Relaxed crystal structures

BiCd2I7 (R-3), relaxed in r2SCAN+rVV10:
{"group": "R-3", "cell": {"a": 11.247, "c": 12.169}, "sites": [["Bi", "3a", 0, 0, 0], ["Cd", "6c", 0, 0, 0.2751], ["I", "3b", 0, 0, 0.5], ["I", "18f", 0.1871, 0.9478, 0.159]]}

BiCd2I7 (C2), relaxed in r2SCAN+rVV10:
{"group": "C2", "cell": {"a": 11.418, "b": 11.939, "c": 7.258, "beta": 104.73}, "sites": [["Bi", "2a", 0, 0, 0], ["Cd", "4c", 0.8217, 0.3734, 0.0616], ["I", "4c", 0.8938, 0.1684, 0.2369], ["I", "4c", 0.2324, -0.0021, 0.331], ["I", "4c", 0.8899, 0.8238, 0.2208], ["I", "2a", 0, 0.5163, 0]]}

BiCd2I7 (P-1), relaxed in r2SCAN+rVV10:
{"group": "P-1", "cell": {"a": 15.623, "b": 7.581, "c": 8.398, "alpha": 117.44, "beta": 94.85, "gamma": 102.31}, "sites": [["Bi", "2i", 0.2108, 0.8303, -0.0162], ["Cd", "2i", 0.4014, 0.2961, 0.3629], ["Cd", "2i", 0.8312, 0.0338, 0.4021], ["I", "2i", 0.8303, 0.6316, 0.3185], ["I", "2i", 0.9589, 0.1849, 0.2427], ["I", "2i", 0.0932, 0.7233, 0.2198], ["I", "2i", 0.2368, 0.2987, 0.2026], ["I", "2i", 0.3829, 0.8714, 0.228], ["I", "2i", 0.5398, 0.4943, 0.2546], ["I", "2i", 0.6711, 0.0719, 0.2676]]}

Bi2Cd3I12 (P622), relaxed in r2SCAN+rVV10:
{"group": "P622", "cell": {"a": 13.453, "c": 6.844}, "sites": [["Bi", "2c", "1/3", "2/3", 0], ["Cd", "3f", 0.5, 0, 0], ["I", "12n", 0.6761, 0.1478, 0.2546]]}
